Relaxed crystal structures

CuBi (Pmma), relaxed in rev-vdW-DF2:
{"group": "Pmma", "cell": {"a": 5.173, "b": 4.234, "c": 8.009}, "sites": [["Cu", "2a", 0, 0, 0], ["Cu", "2f", 0.25, 0.5, 0.0789], ["Bi", "2e", 0.25, 0, 0.3183], ["Bi", "2f", 0.25, 0.5, 0.7404]]}

Cu3Se2 (P-421m), relaxed in rev-vdW-DF2:
{"group": "P-42_1m", "cell": {"a": 6.325, "c": 4.386}, "sites": [["Cu", "2a", 0, 0, 0], ["Cu", "4e", 0.1457, 0.6457, 0.7651], ["Se", "4e", 0.2673, 0.7673, 0.2702]]}

Cu3AlO2 (P-3m1), relaxed in rev-vdW-DF2:
{"group": "P-3m1", "cell": {"a": 2.783, "c": 9.677}, "sites": [["Al", "1a", 0, 0, 0], ["O", "2d", "1/3", "2/3", 0.1024], ["Cu", "2d", "1/3", "2/3", 0.302], ["Cu", "1b", 0, 0, 0.5]]}

KCu2S2 (Pnnm), relaxed in rev-vdW-DF2:
{"group": "Pnnm", "cell": {"a": 6.107, "b": 9.779, "c": 3.834}, "sites": [["K", "2a", 0, 0, 0], ["Cu", "4g", 0.4752, 0.2119, 0], ["S", "4g", 0.7981, 0.312, 0]]}

CsCu2S2 (Pnnm), relaxed in rev-vdW-DF2:
{"group": "Pnnm", "cell": {"a": 4.356, "b": 14.132, "c": 3.658}, "sites": [["Cs", "2a", 0, 0, 0], ["Cu", "4g", 0.6321, 0.2325, 0], ["S", "4g", 0.9785, 0.3493, 0]]}

NaCu2S2 (Pnnm), relaxed in rev-vdW-DF2:
{"group": "Pnnm", "cell": {"a": 6.09, "b": 7.871, "c": 3.803}, "sites": [["Na", "2a", 0, 0, 0], ["Cu", "4g", 0.4736, 0.1798, 0], ["S", "4g", 0.7852, 0.327, 0]]}

KCu2S2 (Pnnm), relaxed in r2SCAN:
{"group": "Pnnm", "cell": {"a": 6.185, "b": 10.125, "c": 3.835}, "sites": [["K", "2a", 0, 0, 0], ["Cu", "4g", 0.4409, 0.2201, 0], ["S", "4g", 0.7711, 0.2961, 0]]}

RbCu2S2 (Pnnm), relaxed in rev-vdW-DF2:
{"group": "Pnnm", "cell": {"a": 6.085, "b": 10.592, "c": 3.867}, "sites": [["Rb", "2a", 0, 0, 0], ["Cu", "4g", 0.4808, 0.2179, 0], ["S", "4g", 0.8091, 0.3051, 0]]}

KNaCu4S4 (P2/m), relaxed in rev-vdW-DF2:
{"group": "P2/m", "cell": {"a": 6.055, "b": 3.82, "c": 8.736, "beta": 91.58}, "sites": [["Na", "1a", 0, 0, 0], ["K", "1h", 0.5, 0.5, 0.5], ["Cu", "2m", 0.4839, 0, 0.1651], ["Cu", "2n", 0.9783, 0.5, 0.2739], ["S", "2m", 0.8009, 0, 0.3007], ["S", "2n", 0.293, 0.5, 0.1528]]}

KCu2S2 (Imm2), relaxed in rev-vdW-DF2:
{"group": "Imm2", "cell": {"a": 3.843, "b": 10.085, "c": 6.294}, "sites": [["K", "2a", 0, 0, 0], ["Cu", "4d", 0, 0.2197, 0.4303], ["S", "4d", 0, 0.29, 0.7595]]}

Zr2Cu (I4/mmm), relaxed in rev-vdW-DF2:
{"group": "I4/mmm", "cell": {"a": 3.212, "c": 11.116}, "sites": [["Cu", "2a", 0, 0, 0], ["Zr", "4e", 0, 0, 0.3461]]}

KCu2S2 (I4/mmm), relaxed in rev-vdW-DF2:
{"group": "I4/mmm", "cell": {"a": 3.823, "c": 12.945}, "sites": [["K", "2a", 0, 0, 0], ["Cu", "4d", 0, 0.5, 0.25], ["S", "4e", 0, 0, 0.3556]]}

KCu2S2 (P-3m1), relaxed in rev-vdW-DF2:
{"group": "P-3m1", "cell": {"a": 3.853, "c": 7.456}, "sites": [["K", "1a", 0, 0, 0], ["S", "2d", "1/3", "2/3", 0.295], ["Cu", "2d", "1/3", "2/3", 0.6203]]}

KCu2S2 (Pnnm), relaxed in rev-vdW-DF2:
{"group": "Pnnm", "cell": {"a": 4.142, "b": 13.306, "c": 3.599}, "sites": [["K", "2a", 0, 0, 0], ["Cu", "4g", 0.6225, 0.2311, 0], ["S", "4g", 0.9737, 0.3601, 0]]}
